Relaxed structures from a DFT study of interstitial F in amorphous In-Ga-Zn oxide (In:Ga:Zn = 3:1:2)

They can include metastable forms and reference structures, such as a clean host or a free molecule. Learned potentials proposed many of the starting structures, and made any amorphous part.

A periodic cell (FGa12In36O96Zn24, charge -1), relaxed in r2SCAN:
169
Lattice="12.8724 0 0 0 12.8724 0 0 0 12.8724" pbc="T T T"
O 8.258 9.338 0.019
O 0.661 3.019 0.181
O 4.725 2.122 0.26
O 8.906 5.094 0.266
In 2.553 11.951 0.264
Zn 8.151 11.279 0.432
In 11.595 11.94 0.394
In 1.68 7.6 0.467
O 3.89 10.48 0.546
Zn 2.367 2.044 0.639
Ga 11.829 2.493 0.956
O 11.885 4.972 1.122
Ga 7.154 5.254 1.091
In 5.837 0.65 1.187
Zn 8.451 2.346 1.234
O 7.426 7.043 1.269
Ga 11.847 8.739 1.34
O 12.135 0.701 1.488
Ga 4.822 7.361 1.49
In 4.725 3.804 1.602
Ga 0.861 4.476 1.598
O 10.341 7.701 1.59
O 2.662 3.624 1.835
Zn 10.133 4.926 1.842
O 7.077 3.643 1.946
O 3.06 7.264 1.887
O 11.517 10.462 1.917
O 2.333 0.497 1.951
O 10.158 2.839 2
In 7.417 8.976 2.01
O 7.402 11 2.109
O 5.412 5.72 2.227
O 0.601 8.454 2.17
O 7.542 1.011 2.346
Zn 4.486 10.512 2.33
O 5.425 8.74 2.575
O 12.686 2.936 2.719
O 5.058 12.351 2.74
O 4.969 2.311 3.115
In 0.518 0.912 3.271
O 1.249 5.342 3.258
O 9.231 5.469 3.395
In 3.657 0.788 3.629
In 2.024 8.042 3.585
Ga 10.936 2.747 3.682
In 9.839 7.438 3.685
O 3.253 9.886 3.689
In 7.139 12.233 3.747
In 6.948 2.609 3.782
O 8.088 8.596 3.921
Zn 2.539 3.901 3.95
F 11.855 6.889 3.98
In 12.217 10.322 4.109
O 0.801 11.851 4.058
Zn 5.7 5.745 4.178
O 9.033 11.759 4.542
O 11.624 1.29 4.619
O 2.14 1.984 4.584
O 9.028 2.625 4.644
O 10.521 9.247 4.587
In 5.007 8.922 4.723
O 4.118 4.697 4.765
In 0.031 5.379 4.934
O 3.436 7.388 4.903
Ga 8.776 9.995 4.894
O 6.358 10.63 4.908
O 11.301 4.014 5.059
O 6.883 4.298 5.123
O 0.854 9.106 5.094
O 6.891 0.94 5.192
Zn 10.551 12.663 5.21
O 6.074 7.221 5.324
In 2.284 10.849 5.29
In 9.045 4.698 5.351
O 3.577 12.618 5.498
O 9.356 6.763 5.811
O 1.76 4.897 6.03
O 11.647 11.312 6.032
Ga 8.278 1.679 6.14
Ga 3.273 5.979 6.05
Zn 5.249 3.857 6.154
Zn 5.229 11.614 6.167
O 4.053 10.013 6.366
In 11.329 2.446 6.597
In 7.612 7.569 6.608
O 9.85 0.927 6.726
In 2.823 1.445 6.652
O 12.669 6.578 6.723
O 8.506 9.639 6.759
O 4.768 2.188 6.859
Zn 10.843 7.162 6.921
In 0.693 8.54 7.197
Zn 10.311 10.361 7.212
O 0.22 1.098 7.324
O 9.492 3.898 7.283
O 1.482 10.679 7.288
O 4.499 5.318 7.355
O 2.566 7.398 7.523
Zn 4.179 8.634 7.656
O 11.447 8.891 7.699
O 7.553 2.16 7.798
O 12.458 3.787 7.818
Zn 0.938 5.31 7.779
In 12.706 11.929 7.814
O 6.12 11.956 7.848
O 6.169 8.392 7.973
O 2.364 2.948 8.068
O 7.448 5.814 8.059
In 5.763 1.109 8.295
O 3.281 0.343 8.524
Ga 0.688 2.435 8.52
Ga 7.724 3.929 8.501
Zn 5.692 6.473 8.54
In 7.147 10.276 8.523
O 10.742 11.807 8.537
Zn 9.583 0.696 8.643
O 10.295 6.512 8.705
In 10.794 4.434 9.041
In 2.867 11.215 8.958
In 3.793 4.297 9.079
O 10.711 2.187 9.226
O 5.983 3.737 9.438
O 3.533 9.257 9.383
O 1.847 5.308 9.506
O 0.476 8.231 9.479
Zn 8.61 6.354 9.734
In 2.461 7.351 9.736
In 11.059 8.242 9.714
O 8.831 9.645 9.67
O 0.882 11.476 9.712
O 8.441 12.694 9.885
O 8.845 4.337 9.99
O 4.416 6.331 9.985
O 5.397 1.077 10.345
O 0.498 2.11 10.303
Zn 3.354 1.228 10.371
O 6.101 10.227 10.493
In 10.016 11.344 10.47
O 12.163 4.659 10.659
Ga 11.537 1.837 10.814
O 3.368 3.226 10.84
Zn 0.768 0.008 11.044
O 7.484 7.127 11.048
O 11.342 9.87 10.986
O 3.645 11.541 10.961
Zn 5.563 12.078 10.975
Zn 7.527 9.096 11.113
In 0.542 9.727 11.072
O 11.715 0.053 11.232
In 1.308 4.001 11.216
O 10.362 6.96 11.293
In 5.741 2.961 11.414
Zn 5.679 6.41 11.486
In 4.252 9.524 11.504
Zn 8.175 0.598 11.586
O 2.306 8.543 11.595
Zn 9.16 3.71 11.786
O 2.291 0.793 11.971
O 7.762 2.345 12.223
In 11.995 6.026 12.213
O 10.74 2.602 12.261
O 9.604 12.116 12.473
O 6.691 12.455 12.51
O 5.848 4.777 12.596
O 5.004 7.853 12.595
O 12.6 8.092 12.592
O 0.675 11.222 12.588
O 1.285 5.6 12.752
In 9.001 7.313 12.781

A periodic cell (FGa12In36O96Zn24, charge -1), relaxed in HSE06:
169
Lattice="12.8724 0 0 0 12.8724 0 0 0 12.8724" pbc="T T T"
O 8.239 9.32 0.022
O 0.65 3.02 0.178
O 4.778 2.114 0.266
O 8.899 5.094 0.268
In 2.528 11.953 0.286
Zn 8.144 11.258 0.422
In 11.598 11.935 0.407
In 1.674 7.578 0.462
O 3.886 10.513 0.546
Zn 2.34 2.035 0.644
Ga 11.828 2.474 0.966
O 11.889 4.978 1.132
Ga 7.145 5.256 1.084
In 5.86 0.62 1.169
Zn 8.438 2.359 1.252
O 7.438 7.039 1.28
Ga 11.86 8.73 1.349
O 12.132 0.686 1.498
Ga 4.815 7.362 1.486
In 4.738 3.788 1.6
Ga 0.859 4.461 1.591
O 10.344 7.709 1.585
O 2.68 3.617 1.807
Zn 10.128 4.911 1.836
O 3.056 7.287 1.88
O 11.552 10.455 1.924
O 2.315 0.492 1.964
O 10.16 2.833 2.008
O 7.075 3.656 1.964
In 7.403 8.976 2.009
O 7.35 11.003 2.088
O 5.401 5.717 2.211
O 0.61 8.418 2.163
Zn 4.511 10.531 2.327
O 7.527 1.013 2.35
O 5.42 8.739 2.572
O 12.682 2.908 2.714
O 5.049 12.386 2.725
O 4.952 2.35 3.157
In 0.511 0.908 3.286
O 1.243 5.285 3.254
O 9.259 5.467 3.409
In 3.656 0.804 3.621
In 2.054 8.102 3.569
Ga 10.94 2.744 3.685
In 9.848 7.428 3.671
O 3.257 9.918 3.687
In 7.152 12.223 3.746
In 6.94 2.602 3.787
Zn 2.552 3.891 3.938
O 8.13 8.623 3.889
F 11.857 6.864 3.971
In 12.226 10.331 4.128
O 0.791 11.859 4.082
Zn 5.704 5.742 4.171
O 9.05 11.736 4.505
O 11.616 1.288 4.623
O 2.146 1.978 4.591
O 9.031 2.644 4.646
O 10.563 9.217 4.575
In 5 8.938 4.719
O 4.116 4.717 4.771
In 0.043 5.375 4.926
O 3.425 7.412 4.906
Ga 8.853 9.978 4.885
O 6.303 10.659 4.877
O 11.325 4.007 5.054
O 6.884 4.29 5.124
O 0.869 9.125 5.086
O 6.931 0.941 5.184
Zn 10.534 12.668 5.234
O 6.09 7.248 5.286
In 2.287 10.865 5.297
In 9.043 4.702 5.351
O 3.565 12.633 5.488
O 9.339 6.764 5.816
O 1.759 4.915 6.026
Ga 3.27 5.987 6.038
O 11.62 11.299 6.04
Ga 8.285 1.719 6.147
Zn 5.237 3.86 6.155
Zn 5.215 11.627 6.163
O 4.043 10.022 6.356
In 11.331 2.46 6.586
In 7.601 7.583 6.591
O 9.847 0.952 6.733
In 2.848 1.448 6.656
O 12.672 6.582 6.706
O 8.507 9.633 6.732
O 4.78 2.178 6.871
Zn 10.84 7.146 6.923
In 0.694 8.535 7.176
O 0.167 1.092 7.342
O 9.514 3.897 7.268
Zn 10.306 10.333 7.259
O 1.467 10.679 7.285
O 4.482 5.319 7.361
O 2.55 7.412 7.526
Zn 4.149 8.659 7.656
O 11.461 8.868 7.711
O 7.533 2.207 7.783
O 12.458 3.78 7.822
Zn 0.937 5.306 7.771
In 12.7 11.922 7.806
O 6.152 8.398 7.947
O 6.115 11.965 7.85
O 2.357 2.944 8.055
O 7.454 5.827 8.064
In 5.791 1.118 8.295
O 3.228 0.335 8.523
Ga 0.686 2.423 8.514
Ga 7.713 3.95 8.516
Zn 5.689 6.472 8.529
In 7.098 10.271 8.523
O 10.756 11.795 8.551
Zn 9.645 0.687 8.652
O 10.324 6.491 8.719
In 10.799 4.413 9.045
In 2.837 11.219 8.975
In 3.782 4.308 9.089
O 10.718 2.2 9.262
O 3.507 9.268 9.387
O 5.979 3.756 9.462
O 1.851 5.317 9.505
O 0.49 8.221 9.489
Zn 8.629 6.354 9.742
In 2.466 7.354 9.731
In 11.155 8.168 9.721
O 8.764 9.695 9.656
O 0.864 11.46 9.716
O 8.486 12.72 9.897
O 8.853 4.338 9.984
O 4.414 6.341 9.979
O 5.391 1.085 10.326
O 0.506 2.116 10.299
Zn 3.346 1.237 10.368
O 6.064 10.213 10.499
In 10.003 11.311 10.465
O 12.168 4.673 10.661
Ga 11.556 1.84 10.835
O 3.348 3.231 10.833
O 11.344 9.84 10.93
O 3.634 11.539 10.956
Zn 5.546 12.079 10.968
Zn 0.765 12.866 11.048
O 7.492 7.124 11.052
Zn 7.505 9.091 11.109
In 0.537 9.724 11.08
In 1.3 4.007 11.21
O 11.722 0.063 11.262
O 10.37 6.955 11.31
In 5.757 2.955 11.419
Zn 5.674 6.415 11.489
In 4.227 9.533 11.515
Zn 8.205 0.593 11.6
O 2.296 8.538 11.6
Zn 9.164 3.709 11.785
O 2.292 0.778 11.981
O 7.775 2.343 12.227
In 11.991 6.012 12.231
O 10.752 2.609 12.271
O 9.625 12.064 12.474
O 6.704 12.452 12.487
O 5.853 4.771 12.591
O 4.993 7.86 12.595
O 12.599 8.083 12.595
O 0.669 11.212 12.591
O 1.278 5.591 12.751
In 9 7.313 12.785
